Relaxed surfaces of NiAl4Si2Rb2 (I4/mmm)

Miller indices refer to the conventional cell with roughly a = 4.1 Å, c = 23.6 Å. A slab's termination, or an adsorbate's site, needn't be the most stable one. Unless it was free, the lattice is the bulk crystal's, which may come from another functional.

A (001) slab (4 Al, 1 Ni, 2 Rb and 2 Si atoms), relaxed in r2SCAN+rVV10:
9
Lattice="4.1339 0 0 0 4.1339 0 0 0 24.8768" pbc="T T F"
Rb 0 0 7.85
Si 2.067 2.067 9.564
Al 2.067 0 11.086
Al 0 2.067 11.086
Ni 0 0 12.438
Al 2.067 0 13.79
Al 0 2.067 13.79
Si 2.067 2.067 15.312
Rb 0 0 17.027

A (310) slab (32 Al, 8 Ni, 16 Rb and 16 Si atoms), relaxed in r2SCAN+rVV10:
72
Lattice="13.0725 0 0 6.5362 11.5782 0 0 0 26.358" pbc="T T F"
Rb 5.643 2.802 7.089
Rb 12.168 8.772 7.089
Al 12.176 -0.001 8.384
Si 11.812 2.396 8.383
Si 5.27 9.181 8.382
Al 13.981 11.571 8.599
Ni 11.638 11.576 8.792
Rb 14.361 4.341 9.273
Rb 7.824 7.243 9.269
Al 3.228 1.284 9.442
Al 9.801 1.318 9.361
Al 16.334 10.257 9.364
Al 9.767 10.294 9.451
Si 7.747 2.614 9.728
Si 14.28 8.958 9.727
Ni 7.722 11.575 9.974
Al 5.803 1.331 10.677
Al 12.392 1.431 10.709
Al 5.854 10.143 10.71
Al 12.341 10.244 10.679
Rb 10.434 4.484 10.834
Rb 16.969 7.094 10.837
Si 3.852 2.965 11.163
Si 10.389 8.61 11.168
Ni 10.468 -0.001 11.313
Al 1.929 1.369 11.899
Al 8.471 1.374 11.879
Al 8.463 10.205 11.902
Al 15.005 10.204 11.879
Rb 6.538 4.567 12.355
Rb 13.073 7.011 12.361
Ni 6.522 0 12.591
Si 13.085 2.982 12.551
Si 6.547 8.593 12.553
Al 4.575 1.37 13.179
Al 11.112 1.411 13.178
Al 11.112 10.208 13.179
Al 17.648 10.167 13.18
Ni 2.629 0 13.767
Si 9.14 2.985 13.805
Si 15.674 8.596 13.807
Rb 2.614 4.567 13.997
Rb 9.149 7.011 14.003
Al 7.224 1.373 14.456
Al 13.754 1.374 14.479
Al 7.216 10.204 14.479
Al 13.758 10.21 14.459
Ni 11.756 0.001 15.045
Si 5.298 2.968 15.19
Si 11.834 8.613 15.195
Rb 11.79 4.484 15.521
Rb 5.253 7.095 15.524
Al 9.833 1.435 15.648
Al 16.367 10.147 15.649
Al 3.346 1.334 15.679
Al 9.884 10.247 15.68
Ni 7.965 0.003 16.384
Si 14.48 2.62 16.631
Si 7.94 8.964 16.63
Al 5.92 1.284 16.907
Al 12.459 10.294 16.916
Al 12.425 1.321 16.994
Al 5.885 10.26 16.997
Rb 7.863 4.335 17.089
Rb 14.399 7.237 17.085
Ni 4.049 0.002 17.566
Al 1.706 0.007 17.759
Al 10.047 0.001 17.974
Si 10.417 2.397 17.976
Si 16.947 9.182 17.975
Rb 3.519 2.807 19.269
Rb 10.044 8.776 19.269

A (211) slab (24 Al, 6 Ni, 12 Rb and 12 Si atoms), relaxed in r2SCAN+rVV10 with the first 22 atoms held:
54
Lattice="9.2436 0 0 2.7731 11.615 0 0 0 26.7432" pbc="T T F"
Si 8.319 3.087 11.3
Al 3.697 1.561 11.422
Al 6.471 10.496 11.636
Si 11.092 8.969 11.758
Rb 1.849 4.768 12.093
Al 6.471 1.634 12.343
Ni 1.849 0.294 12.45
Al 9.244 10.569 12.557
Rb 4.622 7.435 12.807
Si 4.622 3.234 13.143
Al 9.244 1.708 13.265
Al 2.773 10.643 13.479
Si 7.395 9.117 13.6
Rb 7.395 4.916 13.936
Al 2.773 1.781 14.186
Ni 7.395 0.441 14.293
Al 5.546 10.716 14.4
Rb 10.168 7.582 14.65
Si 0.924 3.381 14.986
Al 5.546 1.855 15.107
Al 8.319 10.79 15.321
Si 3.697 9.264 15.443
Rb 9.35 2.677 7.025
Rb 2.85 8.554 7.607
Si 9.587 11.531 7.828
Al 4.887 11.558 8.421
Al 4.657 1.289 8.796
Ni 11.719 11.605 8.82
Al 7.441 10.299 9.017
Si 2.715 2.689 9.268
Si 5.523 8.961 9.74
Al 7.328 1.46 9.798
Rb 5.418 4.632 9.889
Al 10.107 10.344 10.026
Al 0.892 1.443 10.538
Ni 5.541 0.15 10.686
Rb 8.339 7.24 10.655
Al 3.682 10.441 10.755
Al 8.334 1.909 15.989
Ni 3.703 0.586 16.057
Rb 3.677 5.111 16.088
Al 11.125 10.908 16.205
Al 1.91 2.007 16.717
Rb 6.599 7.718 16.854
Al 4.689 10.89 16.945
Si 6.494 3.389 17.003
Si 9.302 9.661 17.476
Al 4.576 2.051 17.727
Ni 0.298 0.746 17.923
Al 7.359 11.062 17.948
Al 7.13 0.793 18.322
Si 2.43 0.82 18.915
Rb 9.167 3.796 19.137
Rb 2.667 9.674 19.719
